Relaxed structures: P3121 GeO2(10-10) on Pnma NdBO3(011)

2 cells of GeO2(10-10) on 1 of NdBO3(011), with [0001] along [100]; the film is strained by +0.8% and −3.4% in the plane and +1.1% along its normal. The learned potential PET-MAD placed the film on the substrate, for up to three pairs of terminations. DFT then relaxed up to 6 Å on each side of the interface, with the rest of the substrate held and the rest of the film rigid, and the same atoms of each slab alone.

The interface (20 B, 30 Ge, 20 Nd and 120 O atoms), relaxed in r2SCAN+rVV10:
190
Lattice="5.6952 0 0 0 9.5193 0 0 0 56" pbc="T T F"
O 0.694 4.676 6.646
O 2.148 9.434 6.646
Nd 1.452 2.323 6.778
Nd 1.401 7.08 6.778
O 5.188 1.205 7.352
O 3.361 3.519 7.389
O 3.358 5.965 7.353
O 5.182 8.278 7.387
B 0.542 4.682 8
B 3.351 4.753 7.976
B 2.301 9.441 8
B 5.192 9.512 7.974
O 2.304 1.113 8.696
O 0.593 3.514 8.735
O 0.544 5.872 8.697
O 2.254 8.274 8.735
O 5.141 0.011 9.378
O 3.403 4.771 9.379
Nd 4.255 2.391 9.503
Nd 4.289 7.153 9.502
Nd 1.364 0.102 10.942
Nd 1.485 4.861 10.943
O 2.33 2.445 11.112
O 0.518 7.204 11.112
O 5.191 1.429 11.746
O 5.119 3.803 11.659
O 3.352 6.188 11.746
O 3.424 8.563 11.659
B 5.215 2.646 12.381
B 3.328 7.406 12.381
B 2.367 2.475 12.488
B 0.48 7.234 12.488
O 2.343 3.693 13.123
O 0.504 8.452 13.123
O 2.271 1.318 13.21
O 0.577 6.078 13.21
O 5.191 2.682 13.754
O 3.352 7.441 13.754
Nd 4.316 0.266 13.867
Nd 4.227 5.025 13.867
Nd 1.379 2.764 15.278
Nd 1.469 7.524 15.278
O 0.504 0.348 15.391
O 2.343 5.108 15.391
O 3.424 1.712 15.935
O 5.119 6.471 15.935
O 5.191 4.097 16.021
O 3.352 8.856 16.021
B 3.328 0.555 16.657
B 5.215 5.314 16.657
B 0.48 0.383 16.764
B 2.367 5.143 16.764
O 0.504 1.601 17.399
O 2.343 6.361 17.399
O 2.271 3.986 17.485
O 0.577 8.746 17.485
O 3.352 0.59 18.029
O 5.191 5.35 18.029
Nd 4.316 2.934 18.142
Nd 4.227 7.693 18.142
Nd 1.469 0.673 19.553
Nd 1.379 5.432 19.553
O 0.504 3.016 19.666
O 2.343 7.776 19.666
O 3.424 4.38 20.21
O 5.119 9.139 20.21
O 3.352 2.005 20.297
O 5.191 6.765 20.297
B 3.328 3.223 20.932
B 5.215 7.983 20.932
B 0.48 3.051 21.039
B 2.367 7.811 21.039
O 0.598 1.894 21.743
O 0.504 4.269 21.674
O 2.343 9.029 21.674
O 2.302 6.657 21.783
O 3.375 3.28 22.303
O 5.186 7.986 22.309
Nd 4.23 0.837 22.376
Nd 4.349 5.593 22.488
O 2.356 0.902 23.848
Nd 1.485 3.268 23.774
Nd 1.432 8.118 23.87
O 0.366 5.383 24.207
O 5.078 2.361 24.396
O 5.272 9.518 24.438
O 3.429 7.005 24.669
O 3.204 4.685 24.815
B 5.184 1.2 25.108
B 2.266 0.952 25.245
B 3.287 5.895 25.422
B 0.467 5.715 25.544
O 2.152 2.193 25.788
O 0.522 7 25.897
O 2.22 9.287 25.88
O 4.995 1.184 26.452
O 0.527 4.61 26.461
Nd 4.374 8.469 26.499
Nd 4.04 3.254 26.602
O 3.429 5.916 26.856
Ge 0.932 4.287 28.235
O 2.443 3.367 28.323
O 2.641 8.161 28.355
O 5.386 8.357 28.448
Ge 2.967 6.452 28.555
O 5.232 3.391 28.653
O 1.411 5.794 28.958
Ge 1.167 8.832 29.135
O 1.264 1.042 29.381
O 3.998 1.342 29.546
O 4.348 5.994 29.479
Ge 2.534 2.307 29.835
Ge 5.303 2.266 30.396
O 1.155 3.201 30.594
Ge 5.079 7.111 30.682
O 0.93 7.974 30.656
O 3.729 3.291 31.014
O 3.681 8.103 31.032
O 5.52 1.315 31.911
O 5.483 6.002 31.984
O 2.608 0.807 32.316
O 2.623 5.564 32.354
Ge 3.114 3.909 32.586
Ge 3.11 8.663 32.577
Ge 1.168 1.53 33.031
Ge 1.168 6.29 33.031
O 1.661 3.185 33.259
O 1.661 7.944 33.259
O 4.493 3.685 33.627
O 4.493 8.444 33.627
O 0.676 0.935 34.591
O 0.676 5.694 34.591
Ge 4.981 4.703 34.958
Ge 4.981 9.462 34.958
O 3.588 0.938 35.324
O 3.588 5.697 35.324
O 5.49 3.696 36.285
O 5.49 8.455 36.285
O 2.602 3.176 36.66
O 2.602 7.935 36.66
Ge 3.105 1.525 36.893
Ge 3.105 6.285 36.893
Ge 1.168 3.91 37.347
Ge 1.168 8.67 37.347
O 1.661 0.805 37.575
O 1.661 5.565 37.575
O 4.493 1.305 37.943
O 4.493 6.065 37.943
O 0.676 3.314 38.907
O 0.676 8.074 38.907
Ge 4.981 2.323 39.274
Ge 4.981 7.083 39.274
O 3.588 3.318 39.64
O 3.588 8.077 39.64
O 5.49 1.316 40.601
O 5.49 6.075 40.601
O 2.602 0.796 40.976
O 2.602 5.556 40.976
Ge 3.105 3.905 41.209
Ge 3.105 8.665 41.209
Ge 1.168 1.53 41.663
Ge 1.168 6.29 41.663
O 1.661 3.185 41.891
O 1.661 7.944 41.891
O 4.493 3.685 42.259
O 4.493 8.444 42.259
O 0.674 0.934 43.221
O 0.674 5.693 43.221
Ge 4.996 4.683 43.595
Ge 4.996 9.442 43.595
O 3.605 0.899 44.018
O 3.605 5.659 44.018
O 5.486 3.621 44.889
O 5.486 8.381 44.889
O 2.631 3.146 45.46
O 2.631 7.906 45.46
Ge 3.057 1.451 45.572
Ge 3.057 6.211 45.572
Ge 1.121 3.841 46.01
Ge 1.121 8.601 46.01
O 1.564 0.759 46.145
O 1.564 5.519 46.145
O 4.388 1.326 46.716
O 4.388 6.086 46.716
O 0.553 3.254 47.547
O 0.553 8.014 47.547
Ge 4.65 2.646 47.855
Ge 4.65 7.406 47.855
O 3.602 3.209 48.957
O 3.602 7.969 48.957

The strained slab of P3121 GeO2(10-10) alone (30 Ge and 60 O atoms), relaxed in r2SCAN+rVV10:
90
Lattice="5.6952 0 0 0 9.5193 0 0 0 34.56" pbc="T T F"
O 3.093 1.517 6.517
O 0.169 1.736 6.488
O 5.09 8.509 6.608
O 1.976 6.816 6.781
Ge 4.556 0.673 6.991
O 1.848 3.838 7.164
Ge 1.617 1.759 7.504
Ge 0.85 8.034 7.526
Ge 2.405 5.342 7.621
O 1.652 9.461 8.05
O 3.886 5.348 8.535
O 4.445 0.547 8.734
O 0.526 6.902 8.869
O 1.041 2.324 9.135
Ge 4.816 6.293 9.716
Ge 5.223 1.688 9.77
O 3.963 2.865 10.125
O 3.673 7.525 10.137
O 5.609 5.47 11.054
O 5.601 0.721 11.172
O 2.741 4.987 11.428
O 2.782 0.278 11.486
Ge 3.277 3.328 11.658
Ge 3.256 8.142 11.702
Ge 1.318 0.977 12.133
Ge 1.318 5.737 12.133
O 1.811 2.632 12.362
O 1.811 7.391 12.362
O 4.643 3.132 12.73
O 4.643 7.891 12.73
O 0.826 0.382 13.693
O 0.826 5.141 13.693
Ge 5.131 4.15 14.06
Ge 5.131 8.909 14.06
O 3.738 0.385 14.426
O 3.738 5.144 14.426
O 5.64 3.143 15.387
O 5.64 7.902 15.387
O 2.752 2.623 15.762
O 2.752 7.382 15.762
Ge 3.255 0.972 15.995
Ge 3.255 5.732 15.995
Ge 1.318 3.357 16.449
Ge 1.318 8.117 16.449
O 1.811 0.252 16.677
O 1.811 5.012 16.677
O 4.643 0.752 17.045
O 4.643 5.512 17.045
O 0.826 2.761 18.009
O 0.826 7.521 18.009
Ge 5.131 1.77 18.376
Ge 5.131 6.53 18.376
O 3.738 2.765 18.742
O 3.738 7.524 18.742
O 5.64 0.763 19.703
O 5.64 5.522 19.703
O 2.752 0.243 20.078
O 2.752 5.003 20.078
Ge 3.255 3.352 20.311
Ge 3.255 8.112 20.311
Ge 1.318 0.977 20.765
Ge 1.318 5.737 20.765
O 1.811 2.632 20.993
O 1.811 7.391 20.993
O 4.643 3.132 21.361
O 4.643 7.891 21.361
O 0.824 0.381 22.323
O 0.824 5.14 22.323
Ge 5.146 4.13 22.698
Ge 5.146 8.889 22.698
O 3.755 0.346 23.12
O 3.755 5.106 23.12
O 5.636 3.068 23.992
O 5.636 7.828 23.992
O 2.781 2.593 24.562
O 2.781 7.353 24.562
Ge 3.207 0.898 24.674
Ge 3.207 5.658 24.674
Ge 1.27 3.288 25.113
Ge 1.27 8.048 25.113
O 1.714 0.206 25.247
O 1.714 4.965 25.247
O 4.538 0.773 25.818
O 4.538 5.533 25.818
O 0.703 2.701 26.649
O 0.703 7.461 26.649
Ge 4.8 2.093 26.957
Ge 4.8 6.853 26.957
O 3.752 2.656 28.059
O 3.752 7.416 28.059

The interface (20 B, 30 Ge, 20 Nd and 120 O atoms), relaxed in r2SCAN+rVV10:
190
Lattice="5.6952 0 0 0 9.5193 0 0 0 56" pbc="T T F"
O 0.694 4.676 6.977
O 2.148 9.434 6.977
Nd 1.452 2.323 7.109
Nd 1.401 7.08 7.109
O 5.188 1.205 7.684
O 3.361 3.519 7.72
O 3.358 5.965 7.684
O 5.182 8.278 7.718
B 0.542 4.682 8.331
B 3.351 4.753 8.307
B 2.301 9.441 8.331
B 5.192 9.512 8.305
O 2.304 1.113 9.027
O 0.544 5.872 9.028
O 0.593 3.514 9.066
O 2.254 8.274 9.066
O 5.141 0.011 9.709
O 3.403 4.771 9.71
Nd 4.255 2.391 9.834
Nd 4.289 7.153 9.833
Nd 1.364 0.102 11.273
Nd 1.485 4.861 11.274
O 2.33 2.445 11.443
O 0.518 7.204 11.443
O 5.119 3.803 11.99
O 3.424 8.563 11.99
O 5.191 1.429 12.077
O 3.352 6.188 12.077
B 5.215 2.646 12.712
B 3.328 7.406 12.712
B 2.367 2.475 12.819
B 0.48 7.234 12.819
O 2.271 1.318 13.541
O 2.343 3.693 13.454
O 0.577 6.078 13.541
O 0.504 8.452 13.454
O 5.191 2.682 14.085
O 3.352 7.441 14.085
Nd 4.316 0.266 14.198
Nd 4.227 5.025 14.198
Nd 1.379 2.764 15.609
Nd 1.469 7.524 15.609
O 0.504 0.348 15.721
O 2.343 5.108 15.721
O 3.424 1.712 16.265
O 5.119 6.471 16.265
O 5.191 4.097 16.352
O 3.352 8.856 16.352
B 3.328 0.555 16.987
B 5.215 5.314 16.987
B 0.48 0.383 17.095
B 2.367 5.143 17.095
O 0.504 1.601 17.73
O 2.343 6.361 17.73
O 2.271 3.986 17.816
O 0.577 8.746 17.816
O 3.352 0.59 18.36
O 5.191 5.35 18.36
Nd 4.316 2.934 18.473
Nd 4.227 7.693 18.473
Nd 1.469 0.673 19.884
Nd 1.379 5.432 19.884
O 0.504 3.016 19.997
O 2.343 7.776 19.997
O 3.424 4.38 20.541
O 5.119 9.139 20.541
O 3.352 2.005 20.628
O 5.191 6.765 20.628
B 3.328 3.223 21.263
B 5.215 7.983 21.263
B 0.48 3.051 21.37
B 2.367 7.811 21.37
O 0.504 4.269 22.005
O 2.343 9.029 22.005
O 0.597 1.895 22.093
O 2.263 6.651 22.092
O 3.351 3.244 22.635
O 5.184 8.001 22.633
Nd 4.232 0.841 22.787
Nd 4.329 5.599 22.779
Nd 1.476 3.359 24.141
Nd 1.395 8.07 24.109
O 0.422 5.534 24.517
O 2.545 0.625 24.576
O 5.38 0.043 24.825
O 5.105 2.389 24.767
O 3.473 7.117 24.777
O 3.27 4.762 24.86
B 5.145 1.228 25.506
B 3.462 5.956 25.528
B 2.272 1.035 25.875
B 0.627 5.862 25.853
O 2.161 2.342 26.144
O 0.721 7.155 26.211
O 0.833 4.807 26.736
O 2.053 0.008 26.812
O 4.809 1.201 26.816
O 3.777 5.965 26.839
Nd 4.436 8.303 26.807
Nd 4.136 3.516 26.907
Ge 1.369 4.726 28.5
O 2.687 3.68 28.587
Ge 1.802 9.33 28.615
O 0.169 8.648 28.735
O 3.302 8.479 28.831
O 5.44 4.104 28.887
O 1.703 6.098 29.547
O 1.814 1.189 29.677
O 4.482 1.931 30.232
O 4.511 6.613 30.258
Ge 4.879 8.327 30.266
Ge 4.872 3.604 30.481
Ge 2.969 5.969 30.794
Ge 3.066 1.164 30.926
O 3.487 4.345 31.216
O 0.654 8.538 31.281
O 3.71 9.121 31.332
O 0.645 3.837 31.398
O 2.397 6.571 32.317
O 2.449 1.797 32.413
Ge 1.086 2.831 32.75
Ge 1.051 7.622 32.705
O 5.356 1.882 33.098
O 5.349 6.65 33.107
O 1.558 3.869 34.051
O 1.558 8.629 34.051
O 4.364 4.389 34.426
O 4.364 9.149 34.426
Ge 4.868 1.28 34.659
Ge 4.868 6.04 34.659
Ge 2.931 3.655 35.113
Ge 2.931 8.415 35.113
O 3.423 2 35.341
O 3.423 6.76 35.341
O 0.56 1.5 35.709
O 0.56 6.26 35.709
O 2.439 4.251 36.673
O 2.439 9.01 36.673
Ge 1.048 0.482 37.04
Ge 1.048 5.242 37.04
O 5.35 4.247 37.406
O 5.35 9.007 37.406
O 1.558 1.49 38.367
O 1.558 6.249 38.367
O 4.364 2.01 38.742
O 4.364 6.769 38.742
Ge 4.868 3.66 38.975
Ge 4.868 8.419 38.975
Ge 2.931 1.275 39.428
Ge 2.931 6.035 39.428
O 3.423 4.38 39.657
O 3.423 9.14 39.657
O 0.56 3.88 40.025
O 0.56 8.64 40.025
O 2.439 1.871 40.989
O 2.439 6.63 40.989
Ge 1.048 2.862 41.355
Ge 1.048 7.622 41.355
O 5.35 1.868 41.721
O 5.35 6.627 41.721
O 1.558 3.869 42.682
O 1.558 8.629 42.682
O 4.364 4.389 43.058
O 4.364 9.149 43.058
Ge 4.868 1.28 43.291
Ge 4.868 6.04 43.291
Ge 2.931 3.655 43.739
Ge 2.931 8.414 43.739
O 3.424 2.001 43.974
O 3.424 6.761 43.974
O 0.531 1.505 44.367
O 0.531 6.264 44.367
O 2.434 4.261 45.296
O 2.434 9.02 45.296
Ge 1.009 0.454 45.672
Ge 1.009 5.213 45.672
O 5.325 4.283 46.144
O 5.325 9.042 46.144
O 1.724 1.55 46.889
O 1.724 6.309 46.889
O 4.618 1.991 47.538
O 4.618 6.751 47.538
Ge 3.195 1.072 47.603
Ge 3.195 5.832 47.603
Ge 5.2 3.666 47.85
Ge 5.2 8.426 47.85
O 3.542 4.309 48.255
O 3.542 9.069 48.255
O 0.848 3.922 48.765
O 0.848 8.681 48.765

The strained slab of P3121 GeO2(10-10) alone (30 Ge and 60 O atoms), relaxed in r2SCAN+rVV10:
90
Lattice="5.6952 0 0 0 9.5193 0 0 0 33.6" pbc="T T F"
O 2.694 3.594 6.808
O 5.561 4.083 6.8
O 2.697 8.351 6.808
O 5.564 8.841 6.799
Ge 4.202 3.487 7.707
Ge 1.336 4.235 7.722
Ge 4.205 8.246 7.709
Ge 1.339 8.993 7.721
O 1.779 1.126 8.089
O 1.78 5.886 8.091
O 4.493 1.843 8.181
O 4.494 6.603 8.184
Ge 3.218 1.123 9.128
Ge 3.219 5.881 9.131
O 0.916 3.601 9.303
O 3.808 4.246 9.264
O 0.914 8.361 9.302
O 3.804 9.008 9.263
O 2.717 1.766 10.652
O 2.716 6.525 10.653
Ge 1.286 2.791 10.784
Ge 1.287 7.551 10.783
O 5.548 1.861 11.132
O 5.549 6.621 11.132
O 1.71 3.882 12.087
O 1.71 8.641 12.087
O 4.517 4.402 12.462
O 4.517 9.161 12.462
Ge 5.02 1.292 12.695
Ge 5.02 6.052 12.695
Ge 3.083 3.668 13.149
Ge 3.083 8.427 13.149
O 3.576 2.013 13.377
O 3.576 6.772 13.377
O 0.713 1.513 13.745
O 0.713 6.272 13.745
O 2.591 4.263 14.709
O 2.591 9.023 14.709
Ge 1.201 0.495 15.076
Ge 1.201 5.255 15.076
O 5.503 4.26 15.442
O 5.503 9.02 15.442
O 1.71 1.502 16.402
O 1.71 6.262 16.402
O 4.517 2.022 16.778
O 4.517 6.782 16.778
Ge 5.02 3.672 17.011
Ge 5.02 8.432 17.011
Ge 3.083 1.288 17.464
Ge 3.083 6.047 17.464
O 3.576 4.393 17.693
O 3.576 9.152 17.693
O 0.713 3.893 18.061
O 0.713 8.652 18.061
O 2.591 1.883 19.024
O 2.591 6.643 19.024
Ge 1.201 2.875 19.391
Ge 1.201 7.634 19.391
O 5.503 1.88 19.757
O 5.503 6.64 19.757
O 1.71 3.882 20.718
O 1.71 8.641 20.718
O 4.517 4.402 21.094
O 4.517 9.161 21.094
Ge 5.02 1.292 21.327
Ge 5.02 6.052 21.327
Ge 3.084 3.667 21.775
Ge 3.084 8.427 21.775
O 3.577 2.014 22.01
O 3.577 6.773 22.01
O 0.684 1.517 22.403
O 0.684 6.277 22.403
O 2.587 4.273 23.332
O 2.587 9.033 23.332
Ge 1.161 0.466 23.708
Ge 1.161 5.226 23.708
O 5.478 4.295 24.18
O 5.478 9.055 24.18
O 1.876 1.562 24.925
O 1.876 6.322 24.925
Ge 3.348 1.085 25.639
O 4.771 2.004 25.574
Ge 3.348 5.844 25.639
O 4.771 6.763 25.574
Ge 5.353 3.679 25.886
Ge 5.353 8.438 25.886
O 3.695 4.322 26.291
O 3.695 9.081 26.291
O 1.001 3.934 26.801
O 1.001 8.694 26.801
